Relaxed point defects in Ba2In2Si3O10S (Pca21)

Each is one defect in a periodic cell, named by the atoms that it adds and removes. Nearby atoms may have rearranged, and its site needn't be the most stable one. Unless it was free, the lattice is the bulk crystal's, which may come from another functional.

O in place of one Si atom (Ba16In16O81S8Si23, charge -3, atomic moments summing to 0.8 μB), loosely relaxed in r2SCAN:
144
Lattice="0 5.3066 -8.8117 0 -5.3066 -8.8117 -23.1236 0 0" pbc="T T T"
S -3.976 -0.224 -16.223
S -15.208 0.127 -16.12
O -1.302 0.908 -16.086
O -20.67 -0.439 -14.785
O -9.061 0.387 -14.783
Ba -6.462 -0.795 -14.541
Ba -18.128 0.782 -14.376
O -11.805 -1.142 -13.961
O -0.224 1.635 -13.87
Ba -2.075 -0.45 -13.459
O -20.147 2.201 -13.487
Ba -13.755 0.743 -13.234
In -21.574 0.781 -13.089
In -10.03 -0.637 -13.032
O -4.717 0.327 -12.753
Si -4.668 1.921 -12.795
Si -16.289 -2.069 -12.73
O -16.236 -0.473 -12.742
O -6.105 2.674 -12.668
O -6.13 -2.646 -12.58
O -22.817 -0.861 -12.438
O -11.175 0.931 -12.27
O -17.643 -2.817 -12.248
O -17.523 2.567 -12.234
In -7.999 -2.949 -11.692
O -15.084 -2.625 -11.692
S -7.997 -0.084 -11.661
In -7.943 2.368 -11.666
In -19.621 2.902 -11.669
S -19.645 -0.105 -11.552
In -19.617 -2.5 -11.497
O -3.798 2.467 -11.486
O -15.07 2.79 -11.505
O -1.309 -2.605 -11.393
O -3.913 -2.948 -11.283
O -12.613 -2.563 -11.282
O -21.818 -3.055 -11.181
O -10.008 -2.294 -11.205
Si -22.944 -1.859 -11.172
O -1.241 2.641 -11.181
O -12.538 2.828 -11.201
Si -11.225 -3.395 -11.062
O -21.721 2.312 -11.056
Si -11.185 1.922 -11.004
O -9.925 2.969 -11.035
Si -22.905 3.405 -10.929
Si -14.01 -2.057 -10.586
Si -2.496 -3.283 -10.511
O -13.994 -0.448 -10.46
Si -2.556 1.997 -10.49
Si -13.911 3.32 -10.474
O -2.529 0.406 -10.342
Ba -16.766 0.687 -10.202
Ba -5.125 -0.768 -10.104
O -22.974 -1.09 -9.761
O -7.333 -2.578 -9.704
O -7.067 2.672 -9.748
O -11.222 -4.088 -9.601
O -11.269 1.142 -9.587
O -19.146 2.58 -9.641
O -22.962 4.105 -9.453
O -19.154 -2.784 -9.399
O -16.642 -1.975 -9.359
O -14.163 -2.887 -9.203
O -2.902 2.88 -9.166
O -2.674 -2.413 -9.15
O -14.136 2.419 -9.135
Ba -9.397 -0.784 -8.819
Ba -20.99 0.519 -8.768
Ba -9.42 4.602 -8.838
Ba -20.922 -4.713 -8.714
In -13.104 0.5 -8.729
Si -18.077 -1.859 -8.556
In -1.496 -0.609 -8.572
In -1.64 4.619 -8.563
In -13.044 -4.615 -8.549
O -6.95 -4.926 -8.423
Si -6.806 -3.337 -8.352
O -18.479 -0.309 -8.38
O -6.952 0.326 -8.373
O -18.401 4.866 -8.353
Si -6.922 1.925 -8.302
Si -18.448 3.269 -8.349
O -17.006 2.533 -8.154
O -5.38 -2.667 -7.955
O -11.866 -0.966 -7.887
O -0.437 1.043 -7.92
O -11.889 4.386 -7.819
O -5.693 2.559 -7.476
O -22.107 -3 -7.418
In -15.448 -2.43 -7.39
O -8.263 2.439 -7.436
S -3.629 0.005 -7.3
In -15.182 2.95 -7.254
In -3.311 -3.14 -7.249
S -14.991 0.004 -7.222
O -7.837 -2.807 -7.129
O -17.634 -2.499 -7.108
In -3.576 2.427 -7.131
O -19.368 2.766 -7.037
O -10.37 -2.763 -6.92
O -21.963 2.733 -6.86
O -12.976 -3.194 -6.781
O -1.404 -1.939 -6.755
O -1.486 3.197 -6.799
Si -11.854 -2.037 -6.679
Si -0.319 2.037 -6.662
O -10.684 2.36 -6.718
Si -0.319 -3.214 -6.627
Si -11.962 3.381 -6.554
O -13.263 2.431 -6.515
O -20.25 -0.717 -6.261
Si -9.222 1.939 -6.187
Si -9.062 -3.323 -6.15
Si -20.629 3.271 -6.084
O -21.432 -0.141 -6.027
O -9.085 0.35 -5.975
Ba -6.305 -0.768 -5.839
Ba -17.918 0.591 -5.755
O -3.883 -2.749 -5.26
O -15.903 2.518 -5.33
O -15.53 -2.7 -5.225
O -11.814 -1.325 -5.218
O -0.414 1.361 -5.195
O -3.851 2.72 -5.063
O -8.818 2.863 -4.901
O -8.862 -2.463 -4.785
O -20.421 2.415 -4.727
Ba -2.102 -0.706 -4.457
Ba -13.738 0.681 -4.413
In -10.054 -0.687 -4.281
In -21.791 0.793 -4.06
O -4.689 0.356 -3.977
Si -16.152 -2.022 -3.884
O -16.172 -0.416 -3.89
Si -4.668 1.957 -3.899
O -11.193 0.85 -3.468
O -22.908 -0.767 -3.265
S -8.011 -0.092 -2.9
S -19.622 0.076 -2.906
O -13.945 -0.394 -1.483
O -2.397 0.432 -1.501
Ba -5.159 -0.722 -1.429
Ba -16.779 0.748 -1.415

O in place of one In atom (Ba16In15O81S8Si24, charge +1), loosely relaxed in r2SCAN:
144
Lattice="0 5.3066 -8.8117 0 -5.3066 -8.8117 -23.1236 0 0" pbc="T T T"
O -0.246 0.627 -16.229
S -3.656 -0.057 -16.119
S -15.16 0.057 -16.105
O -20.331 -0.496 -15.039
O -9.089 0.435 -14.736
Ba -6.461 -0.704 -14.517
Ba -18.032 0.779 -14.539
O -11.817 -1.277 -14.035
O -8.879 -2.391 -13.539
O -0.108 0.994 -13.492
Ba -2.453 -0.668 -13.243
O -22.206 -0.004 -13.238
Ba -13.7 0.646 -13.235
In -10.094 -0.62 -13.02
Si -16.223 -1.946 -12.772
O -22.93 -1.146 -12.77
O -16.263 -0.345 -12.784
O -17.667 -2.677 -12.73
O -4.78 0.495 -12.732
Si -4.777 2.096 -12.728
O -17.619 2.545 -12.512
O -6.111 -2.516 -12.278
O -11.228 0.969 -12.311
O -6.083 2.813 -12.089
In -19.526 -2.473 -11.771
S -19.84 0.009 -11.808
S -8.035 0.005 -11.669
O -3.521 2.629 -11.747
In -19.563 2.888 -11.743
In -8.108 -2.863 -11.577
In -8.092 2.448 -11.551
O -3.668 -2.701 -11.449
O -1.128 -2.698 -11.393
O -15.441 -2.397 -11.363
O -15.344 2.892 -11.364
O -12.837 -2.614 -11.323
O -12.77 2.749 -11.315
O -21.611 -3.004 -11.24
O -10.188 -2.138 -11.179
Si -22.811 -1.943 -11.219
O -1.001 2.563 -11.203
O -10.147 3.158 -11.178
Si -11.343 -3.299 -11.073
Si -11.312 2.006 -11.08
Si -22.761 3.475 -10.998
O -21.44 2.567 -10.825
Si -2.438 2.106 -10.625
Si -2.411 -3.24 -10.512
Si -14.096 -1.991 -10.495
O -2.547 0.493 -10.518
Si -14.035 3.336 -10.478
O -13.979 -0.395 -10.339
Ba -5.303 -0.699 -10.157
Ba -16.655 0.713 -10.202
O -22.865 -0.951 -9.969
O -18.754 -2.78 -9.83
O -18.713 2.442 -9.827
O -11.317 -3.991 -9.611
O -7.611 -2.551 -9.561
O -11.295 1.287 -9.631
O -22.953 4.338 -9.636
O -7.668 2.707 -9.505
O -2.766 2.909 -9.253
O -14.321 -2.874 -9.147
O -2.413 -2.412 -9.097
O -14.233 2.436 -9.138
In -1.51 -0.423 -8.903
Ba -20.925 0.731 -8.881
Ba -20.919 -4.722 -8.759
Ba -9.431 -0.615 -8.808
Ba -9.433 4.717 -8.806
In -13.048 -4.626 -8.596
In -13.028 0.65 -8.614
In -1.549 4.689 -8.56
O -18.423 -0.431 -8.505
O -18.436 4.767 -8.485
O -6.904 -4.912 -8.351
Si -18.48 -2.031 -8.409
Si -18.365 3.167 -8.412
Si -6.847 -3.313 -8.334
O -5.363 -2.646 -8.261
O -6.891 0.368 -8.303
Si -6.895 1.969 -8.282
O -5.435 2.664 -8.128
O -0.315 0.959 -7.951
O -11.892 -0.927 -7.87
O -11.924 4.374 -7.887
O -16.988 2.51 -7.847
O -17.179 -2.731 -7.722
O -19.815 -2.464 -7.487
S -3.397 -0.11 -7.258
S -15.121 0.013 -7.293
In -3.56 2.375 -7.256
O -19.516 2.576 -7.347
In -3.539 -2.891 -7.196
In -15.107 -2.448 -7.19
In -15.02 2.91 -7.192
O -7.685 -2.82 -6.968
O -10.296 -2.69 -6.913
O -7.718 2.435 -6.91
O -10.313 2.625 -6.925
O -22.039 2.841 -6.93
O -12.952 -3.153 -6.798
O -12.95 2.149 -6.78
O -1.555 3.053 -6.783
Si -11.793 -2.001 -6.669
Si -0.305 1.991 -6.699
Si -11.804 3.316 -6.676
O -22.213 -2.521 -6.534
Si -0.284 -3.577 -6.272
Si -20.598 3.241 -6.279
Si -20.705 -1.992 -6.165
Si -9.013 -3.273 -6.088
O -20.692 -0.376 -6.078
Si -9.071 2.013 -6.065
O -1.694 -2.846 -6.018
O -9.157 0.419 -5.907
Ba -17.942 0.697 -5.825
Ba -6.455 -0.655 -5.664
O -4.521 -2.52 -5.362
O -0.273 1.241 -5.266
O -11.81 -1.311 -5.204
O -4.199 2.734 -5.239
O -15.422 -2.671 -5.142
O -15.36 2.656 -5.146
O -20.118 -2.778 -4.913
O -20.408 2.381 -4.91
O -8.808 -2.388 -4.738
Ba -2.139 -0.637 -4.357
In -21.6 0.611 -4.353
Ba -13.696 0.604 -4.41
In -10.085 -0.642 -4.19
Si -16.221 -1.98 -3.903
O -16.271 -0.378 -3.95
O -4.68 0.452 -3.865
Si -4.722 2.046 -3.846
O -22.757 -0.899 -3.51
O -11.235 0.945 -3.471
S -19.557 0.088 -2.91
S -8.021 0.005 -2.843
O -13.981 -0.373 -1.507
O -2.435 0.478 -1.526
Ba -16.702 0.696 -1.351
Ba -5.201 -0.713 -1.319

O in place of one In atom (Ba16In15O81S8Si24, charge +3), loosely relaxed in r2SCAN:
144
Lattice="0 5.3066 -8.8117 0 -5.3066 -8.8117 -23.1236 0 0" pbc="T T T"
S -3.525 0.057 -16.151
S -15.074 -0.017 -16.085
O -9.104 0.411 -14.773
Ba -17.682 0.695 -14.681
Ba -6.448 -0.701 -14.573
O -11.83 -1.256 -14.055
O -20.398 -0.748 -14.065
O -0.024 1.889 -13.977
O -21.827 1.398 -13.825
O -8.86 -2.4 -13.59
Ba -2.305 -0.621 -13.25
Ba -13.664 0.614 -13.213
In -10.075 -0.628 -13.047
O -4.661 0.481 -12.816
Si -4.68 2.08 -12.775
Si -16.28 -1.988 -12.683
O -16.32 -0.389 -12.701
O -17.754 -2.668 -12.502
S -20.692 -0.506 -12.48
O -17.821 2.41 -12.495
O -6.106 -2.502 -12.324
O -11.235 0.939 -12.305
O -6.062 2.796 -12.328
O -22.222 -0.888 -12.249
S -8.02 0.002 -11.698
In -8.091 -2.876 -11.63
In -19.582 -2.754 -11.566
O -3.62 -2.673 -11.588
In -8.071 2.438 -11.637
O -3.549 2.584 -11.629
In -19.587 2.881 -11.521
O -15.407 -2.467 -11.354
O -1.096 -2.47 -11.448
O -15.413 2.741 -11.418
O -12.807 -2.607 -11.348
O -12.814 2.689 -11.328
O -10.159 -2.155 -11.205
O -0.993 2.366 -11.176
O -10.155 3.147 -11.198
Si -11.312 -3.31 -11.114
Si -11.312 1.996 -11.088
O -21.679 -3.188 -11.021
Si -22.746 -1.983 -10.981
O -21.462 2.306 -10.876
Si -22.78 3.277 -10.942
Si -2.389 -3.159 -10.63
Si -14.059 -2.03 -10.488
Si -2.448 2.022 -10.544
Si -14.104 3.243 -10.513
O -2.547 0.424 -10.377
O -14.015 -0.436 -10.302
Ba -5.295 -0.697 -10.193
Ba -16.566 0.652 -10.012
O -11.309 -4.041 -9.668
O -22.83 -1.094 -9.663
O -19.082 -2.83 -9.564
O -7.586 -2.537 -9.624
O -11.309 1.292 -9.63
O -18.861 2.39 -9.612
O -7.517 2.779 -9.64
O -22.887 4.078 -9.532
O -14.258 -2.948 -9.16
O -2.554 -2.35 -9.239
O -14.329 2.353 -9.164
O -2.693 2.934 -9.219
Ba -20.979 -4.794 -8.807
Ba -9.417 -0.632 -8.823
Ba -9.409 4.657 -8.828
In -1.543 -0.476 -8.673
Ba -20.98 0.71 -8.75
In -1.557 4.762 -8.702
In -13.009 -4.692 -8.647
In -13.009 0.64 -8.601
O -6.865 -4.878 -8.39
Si -6.877 -3.282 -8.362
O -18.486 -0.482 -8.391
O -6.865 0.439 -8.364
O -18.45 4.802 -8.351
Si -18.396 -2.072 -8.294
Si -6.873 2.035 -8.341
Si -18.379 3.208 -8.283
O -5.44 -2.535 -8.18
O -5.451 2.789 -8.09
O -16.979 -2.784 -7.994
O -11.919 -0.969 -7.902
O -11.918 4.323 -7.931
O -0.283 1.003 -7.84
O -17.018 2.503 -7.791
O -0.275 -4.467 -7.688
In -3.563 -2.795 -7.323
S -3.545 0.011 -7.269
In -3.57 2.458 -7.26
O -21.914 -2.422 -7.229
In -15 -2.441 -7.191
S -15.1 -0.009 -7.216
In -15.008 2.861 -7.152
O -7.812 2.516 -7.052
O -19.506 2.778 -7.091
O -7.766 -2.814 -7.029
O -19.337 -2.568 -6.965
O -10.357 -2.734 -6.925
O -10.378 2.556 -6.918
Si -0.235 -3.125 -6.848
O -1.464 -2.11 -6.832
O -12.996 2.154 -6.759
O -12.992 -3.151 -6.745
Si -11.814 -2.001 -6.668
O -22.049 2.928 -6.698
O -1.553 3.095 -6.669
Si -11.82 3.309 -6.679
Si -0.346 2.017 -6.583
Si -20.68 -1.95 -6.293
Si -9.057 -3.298 -6.121
Si -9.072 2.008 -6.117
O -20.654 -0.391 -6.013
O -9.094 0.41 -5.956
Si -20.631 3.031 -5.974
Ba -6.433 -0.699 -5.736
Ba -17.828 0.698 -5.729
O -4.152 -2.487 -5.32
O -4.191 2.854 -5.28
O -15.722 -2.816 -5.215
O -11.825 -1.278 -5.22
O -0.274 1.232 -5.166
O -15.606 2.557 -5.139
O -20.86 -2.767 -4.821
O -8.85 -2.401 -4.779
O -20.409 2.053 -4.743
Ba -2.229 -0.658 -4.377
Ba -13.682 0.584 -4.373
In -10.07 -0.633 -4.231
In -21.702 0.434 -4.226
O -4.666 0.493 -3.957
Si -16.365 -2.111 -3.895
O -16.397 -0.516 -3.897
Si -4.718 2.088 -3.934
O -11.234 0.953 -3.53
O -22.823 -1.014 -3.386
S -19.571 -0.043 -2.854
S -8.015 -0.009 -2.885
O -2.258 0.556 -1.677
O -14.081 -0.464 -1.541
Ba -5.276 -0.73 -1.376
Ba -16.607 0.665 -1.277

O in place of one In atom (Ba16In15O81S8Si24, charge -1), loosely relaxed in r2SCAN:
144
Lattice="0 5.3066 -8.8117 0 -5.3066 -8.8117 -23.1236 0 0" pbc="T T T"
S -3.522 -0.014 -16.073
S -15.078 0.061 -16.051
O -20.819 -0.435 -14.755
O -9.064 0.419 -14.787
Ba -6.374 -0.747 -14.58
Ba -18.038 0.806 -14.404
O -0.324 1.246 -14.09
O -11.802 -1.236 -14.006
O -20.383 2.115 -13.653
O -8.838 -2.401 -13.622
Ba -2.105 -0.618 -13.219
Ba -13.761 0.668 -13.164
In -10.044 -0.625 -13.048
In -21.695 0.659 -12.955
O -4.694 0.362 -12.8
Si -16.306 -2.106 -12.718
O -16.337 -0.512 -12.744
Si -4.742 1.959 -12.745
O -6.202 2.659 -12.669
O -6.116 -2.57 -12.527
O -17.567 2.577 -12.49
O -17.68 -2.93 -12.367
O -22.762 -1.067 -12.316
O -11.191 0.956 -12.331
In -8.023 -2.894 -11.662
S -19.602 -0.02 -11.687
S -8.004 -0.039 -11.668
In -8.028 2.408 -11.668
In -19.58 -2.348 -11.605
O -15.252 -2.572 -11.506
O -15.212 2.863 -11.454
O -3.778 -2.829 -11.429
O -1.478 2.782 -11.419
O -1.184 -2.813 -11.308
O -12.694 -2.598 -11.316
O -4.015 2.398 -11.308
O -12.654 2.787 -11.317
O -10.062 -2.22 -11.171
O -22.168 1.887 -11.231
O -10.037 3.096 -11.155
Si -11.25 -3.351 -11.074
Si -11.238 1.981 -11.088
Si -23.004 3.244 -11.14
O -21.695 -3.2 -11.044
Si -22.869 -2.026 -11.031
Si -14.023 -2.027 -10.56
Si -2.506 -3.31 -10.498
Si -2.608 2.046 -10.516
Si -13.961 3.341 -10.515
O -13.963 -0.427 -10.444
O -2.44 0.452 -10.372
Ba -17.046 1.004 -10.284
Ba -5.159 -0.725 -10.155
O -19.021 -2.994 -9.68
O -7.346 -2.535 -9.687
O -11.252 1.238 -9.65
O -7.318 2.78 -9.711
O -22.927 3.927 -9.656
O -11.243 -4.064 -9.621
O -22.901 -1.28 -9.613
O -19.138 2.52 -9.306
O -14.235 -2.886 -9.198
O -2.723 -2.39 -9.182
O -14.139 2.466 -9.161
O -2.749 2.924 -9.157
Ba -21.007 0.805 -9.068
Ba -20.9 -4.973 -8.842
Ba -9.376 -0.684 -8.822
Ba -9.384 4.617 -8.818
In -13.053 0.613 -8.725
In -13.016 -4.641 -8.597
In -1.501 -0.619 -8.636
In -1.453 4.704 -8.618
O -18.503 -0.519 -8.501
Si -18.463 -2.109 -8.396
O -6.843 0.446 -8.372
O -6.853 -4.864 -8.344
Si -6.83 -3.267 -8.325
Si -6.826 2.042 -8.341
O -18.356 4.907 -8.292
Si -18.383 3.307 -8.156
O -0.237 -4.303 -7.953
O -17.027 -2.773 -8.013
O -16.932 2.574 -7.965
O -5.436 -2.534 -7.925
O -11.863 -0.91 -7.921
O -0.35 0.955 -7.933
O -5.453 2.786 -7.894
O -11.859 4.391 -7.865
S -15.057 0.023 -7.357
In -15.08 -2.421 -7.256
S -3.578 0.001 -7.312
In -3.486 -2.881 -7.189
In -3.465 2.444 -7.207
O -7.91 2.546 -7.174
In -15.022 2.929 -7.214
O -7.873 -2.753 -7.131
O -19.469 -2.535 -7.14
O -10.395 -2.753 -6.942
O -10.43 2.527 -6.886
O -21.812 2.612 -6.923
O -12.993 -3.1 -6.805
O -22.022 -2.329 -6.794
O -1.474 -2.177 -6.806
O -1.356 3.188 -6.824
Si -0.252 -3.278 -6.689
Si -11.829 -1.966 -6.699
Si -0.221 2.008 -6.731
O -13.034 2.233 -6.699
O -19.171 2.947 -6.708
Si -11.843 3.343 -6.639
Si -9.087 -3.29 -6.15
Si -9.085 2.012 -6.147
Si -20.606 -2.184 -6.018
O -9.047 0.416 -5.972
Si -20.617 3.294 -6.015
Ba -17.725 0.706 -5.926
Ba -6.37 -0.73 -5.772
O -20.414 -0.626 -5.444
O -11.797 -1.243 -5.251
O -0.353 1.297 -5.275
O -15.434 -2.671 -5.221
O -15.686 2.498 -5.243
O -3.962 2.74 -5.195
O -3.959 -2.584 -5.143
O -8.887 -2.408 -4.803
O -20.534 2.4 -4.656
Ba -2.188 -0.62 -4.457
Ba -13.712 0.662 -4.425
In -10.044 -0.635 -4.252
O -16.174 -0.375 -3.966
O -4.696 0.407 -3.966
In -21.91 0.842 -4.023
Si -16.194 -1.985 -3.938
Si -4.685 2.004 -3.934
S -19.706 -0.382 -3.647
O -22.841 -0.929 -3.484
O -11.183 0.918 -3.494
S -7.983 -0.029 -2.872
O -20.052 -1.3 -2.529
O -13.938 -0.368 -1.528
O -2.496 0.404 -1.502
Ba -5.161 -0.703 -1.283
Ba -16.668 0.675 -1.29

O in place of one In atom (Ba16In15O81S8Si24, charge -3), loosely relaxed in r2SCAN:
144
Lattice="0 5.3066 -8.8117 0 -5.3066 -8.8117 -23.1236 0 0" pbc="T T T"
O -0.451 0.781 -16.257
S -15.134 0.045 -16.117
S -3.718 0.011 -16.066
O -20.459 -0.48 -15.116
O -9.14 0.381 -14.743
Ba -18.165 0.733 -14.625
Ba -6.383 -0.705 -14.514
O -11.786 -1.325 -14.028
O -1.232 1.806 -13.854
O -8.853 -2.448 -13.548
Ba -1.918 -0.579 -13.291
Ba -13.719 0.599 -13.242
In -10.079 -0.667 -13.005
Si -16.187 -1.98 -12.772
O -16.145 -0.385 -12.829
O -17.616 -2.719 -12.745
O -4.71 0.449 -12.741
Si -4.676 2.044 -12.739
O -17.599 2.502 -12.521
O -22.814 -1.072 -12.341
O -11.22 0.92 -12.29
O -6.086 -2.553 -12.178
O -6.044 2.758 -12.173
S -19.069 -0.261 -11.876
O -3.532 -2.73 -11.808
In -19.588 -2.606 -11.742
S -8.006 -0.044 -11.681
O -3.48 2.576 -11.692
In -19.61 2.835 -11.68
In -8.081 -2.898 -11.582
In -8.051 2.414 -11.586
O -20.224 0.784 -11.417
O -12.837 -2.646 -11.318
O -15.436 -2.428 -11.332
O -12.773 2.705 -11.315
O -15.345 2.893 -11.337
O -21.596 -3.185 -11.188
O -1.05 -3.009 -11.196
O -10.193 -2.171 -11.205
O -10.15 3.13 -11.189
Si -11.349 -3.33 -11.08
Si -22.804 -2.063 -11.121
Si -11.31 1.977 -11.077
O -0.93 2.562 -11.055
Si -22.782 3.61 -10.908
Si -2.517 -3.307 -10.635
Si -2.376 2.066 -10.552
Si -14.094 -2.005 -10.488
O -21.402 2.91 -10.506
Si -14.03 3.324 -10.475
O -13.943 -0.41 -10.354
O -2.477 0.466 -10.391
Ba -5.075 -0.701 -10.22
Ba -16.709 0.706 -10.167
O -18.725 -2.855 -9.758
O -18.534 2.572 -9.82
O -0.019 4.595 -9.678
O -11.316 -4.012 -9.612
O -22.835 -1.361 -9.638
O -11.298 1.271 -9.621
O -7.79 -2.67 -9.525
O -7.772 2.654 -9.527
O -2.873 -2.329 -9.379
O -2.8 2.958 -9.249
O -14.281 -2.861 -9.12
O -14.205 2.455 -9.115
Ba -21.015 0.686 -8.958
In -1.484 -0.659 -8.756
Ba -9.422 -0.62 -8.822
Ba -9.428 4.699 -8.832
Ba -21.058 -4.694 -8.714
In -13.059 -4.651 -8.587
In -13.045 0.628 -8.601
In -1.681 4.791 -8.543
O -6.91 -4.953 -8.368
Si -18.495 -2.033 -8.377
O -18.449 -0.436 -8.434
O -6.905 0.347 -8.385
Si -18.35 3.217 -8.351
O -18.362 4.816 -8.351
Si -6.913 -3.354 -8.335
O -5.49 -2.6 -8.254
Si -6.903 1.946 -8.344
O -5.465 2.671 -8.286
O -0.445 0.986 -8.019
O -11.869 -0.947 -7.881
O -11.882 4.371 -7.873
O -17.178 -2.699 -7.654
O -17.014 2.512 -7.7
O -19.826 -2.472 -7.461
O -19.569 2.586 -7.391
In -3.58 -2.841 -7.335
S -15.098 0.005 -7.279
S -3.625 -0.037 -7.326
In -3.594 2.381 -7.303
In -15.133 -2.458 -7.17
In -15.035 2.877 -7.156
O -1.563 -2.082 -7.09
O -22.094 2.803 -6.973
O -7.702 -2.901 -6.931
O -10.295 -2.714 -6.925
O -7.684 2.397 -6.933
O -10.276 2.613 -6.938
O -12.934 -3.176 -6.794
O -12.906 2.12 -6.79
O -1.606 3.062 -6.782
Si -11.79 -2.021 -6.681
Si -0.366 1.971 -6.741
Si -11.776 3.291 -6.679
Si -0.554 -3.251 -6.459
O -22.198 -2.578 -6.488
Si -20.665 3.269 -6.31
Si -9.044 -3.33 -6.081
Si -20.737 -1.973 -6.147
O -20.777 -0.354 -6.094
Si -9.034 1.98 -6.089
O -9.147 0.385 -5.941
Ba -6.354 -0.712 -5.752
Ba -18.08 0.656 -5.83
O -4.37 -2.537 -5.358
O -4.502 2.71 -5.426
O -0.331 1.189 -5.326
O -11.791 -1.328 -5.218
O -15.326 -2.656 -5.105
O -15.241 2.631 -5.1
O -20.426 2.354 -4.975
O -20.032 -2.682 -4.914
O -8.852 -2.45 -4.731
Ba -2.063 -0.868 -4.526
Ba -13.74 0.537 -4.401
In -21.648 0.658 -4.317
In -10.078 -0.667 -4.199
O -16.259 -0.408 -3.959
O -4.747 0.423 -3.957
Si -4.749 2.02 -3.975
Si -16.225 -2.011 -3.897
O -22.767 -0.904 -3.507
O -11.24 0.904 -3.468
S -19.519 0.07 -2.977
S -8.01 -0.045 -2.887
O -13.928 -0.385 -1.531
O -2.734 0.443 -1.51
Ba -5.138 -0.737 -1.383
Ba -16.828 0.643 -1.378

O in place of one In atom (Ba16In15O81S8Si24, charge +2, atomic moments summing to 0.8 μB), loosely relaxed in r2SCAN:
144
Lattice="0 5.3066 -8.8117 0 -5.3066 -8.8117 -23.1236 0 0" pbc="T T T"
S -15.088 0.034 -16.055
S -3.462 0.039 -16.139
O -9.112 0.417 -14.751
Ba -6.434 -0.7 -14.564
Ba -17.778 0.822 -14.583
O -20.598 -0.694 -14.166
O -0.996 1.46 -14.171
O -11.825 -1.236 -14.037
O -8.845 -2.392 -13.574
O -0.086 0.976 -13.3
Ba -2.326 -0.736 -13.208
Ba -13.651 0.698 -13.199
In -10.076 -0.624 -13.025
O -17.795 -2.489 -12.757
O -16.211 -0.321 -12.757
O -4.668 0.471 -12.811
Si -4.662 2.069 -12.776
Si -16.264 -1.918 -12.749
S -20.865 -0.442 -12.578
O -22.303 -1.074 -12.292
O -11.201 0.962 -12.274
O -6.032 2.794 -12.291
O -6.083 -2.53 -12.237
O -17.589 2.38 -12.227
In -19.554 -2.673 -11.677
O -3.554 -2.718 -11.674
S -7.995 -0.012 -11.688
O -3.508 2.577 -11.658
In -8.101 -2.864 -11.609
In -8.034 2.429 -11.622
In -19.531 2.895 -11.645
O -1.023 -2.631 -11.362
O -15.482 -2.418 -11.357
O -15.21 2.805 -11.44
O -12.858 -2.61 -11.337
O -12.683 2.786 -11.259
O -10.194 -2.127 -11.211
O -0.966 2.369 -11.157
O -10.074 3.141 -11.157
Si -11.347 -3.283 -11.091
Si -11.244 2.006 -11.047
Si -22.723 3.252 -11
Si -22.704 -2.035 -10.915
O -21.409 2.299 -10.903
O -21.524 -3.11 -10.848
Si -2.396 -3.223 -10.635
Si -2.421 2.01 -10.555
Si -14.116 -1.998 -10.498
Si -13.988 3.321 -10.468
O -2.549 0.414 -10.384
O -14.017 -0.405 -10.315
Ba -5.264 -0.71 -10.187
Ba -16.587 0.764 -10.072
O -18.655 -2.731 -9.83
O -11.322 -3.969 -9.624
O -7.655 -2.577 -9.583
O -22.834 -1.096 -9.633
O -11.267 1.285 -9.598
O -18.891 2.477 -9.626
O -7.545 2.774 -9.611
O -22.851 4.137 -9.638
O -2.643 -2.372 -9.285
O -14.323 -2.9 -9.156
O -2.678 2.923 -9.229
O -14.263 2.418 -9.139
Ba -20.911 -4.759 -8.809
Ba -9.41 -0.623 -8.809
Ba -9.414 4.689 -8.837
In -1.524 4.754 -8.768
In -1.555 -0.514 -8.68
Ba -20.945 0.715 -8.741
In -13.02 -4.629 -8.595
In -13.004 0.663 -8.596
O -6.866 -4.905 -8.37
Si -18.39 -2.024 -8.39
O -18.447 -0.426 -8.422
O -6.861 0.428 -8.37
Si -6.891 -3.308 -8.348
Si -6.862 2.025 -8.339
Si -18.38 3.255 -8.29
O -18.424 4.853 -8.32
O -5.449 -2.568 -8.214
O -5.432 2.774 -8.138
O -0.28 -4.335 -7.929
O -11.896 -0.928 -7.873
O -0.316 0.987 -7.89
O -11.91 4.37 -7.908
O -17.058 -2.726 -7.785
O -17.011 2.54 -7.813
O -19.641 -2.61 -7.438
In -3.576 -2.808 -7.337
S -3.588 -0.002 -7.288
In -3.565 2.44 -7.273
In -15.029 -2.394 -7.174
S -15.091 0.038 -7.234
In -15 2.908 -7.152
O -19.504 2.816 -7.093
O -7.738 -2.838 -6.99
O -1.452 -2.028 -6.96
O -7.763 2.489 -7.013
O -10.339 -2.71 -6.907
O -10.342 2.616 -6.913
Si -0.357 -3.192 -6.83
O -12.986 -3.112 -6.76
O -12.967 2.178 -6.753
O -22.066 2.87 -6.792
Si -11.8 -1.976 -6.655
Si -11.807 3.341 -6.668
Si -0.352 1.962 -6.608
O -1.572 3.027 -6.627
O -22.006 -2.691 -6.516
Si -9.05 -3.293 -6.095
Si -20.533 -2.123 -6.138
O -20.589 -0.506 -6.078
Si -9.059 2.022 -6.105
Si -20.677 3.055 -6.023
O -9.12 0.425 -5.945
Ba -17.805 0.707 -5.761
Ba -6.431 -0.698 -5.73
O -4.189 -2.493 -5.342
O -4.298 2.811 -5.323
O -15.674 -2.743 -5.189
O -11.813 -1.281 -5.193
O -0.228 1.156 -5.207
O -15.515 2.58 -5.133
O -19.914 -2.869 -4.868
O -8.837 -2.393 -4.757
O -20.473 2.081 -4.782
Ba -2.211 -0.68 -4.417
In -21.616 0.303 -4.375
Ba -13.69 0.604 -4.375
In -10.066 -0.622 -4.204
O -4.681 0.458 -3.963
O -16.359 -0.466 -3.855
Si -4.731 2.052 -3.943
Si -16.26 -2.063 -3.829
O -22.768 -1.142 -3.529
O -11.244 0.948 -3.479
S -19.561 0.015 -2.871
S -7.999 0.005 -2.889
O -2.355 0.485 -1.693
O -14.011 -0.388 -1.497
Ba -5.249 -0.728 -1.373
Ba -16.612 0.678 -1.227
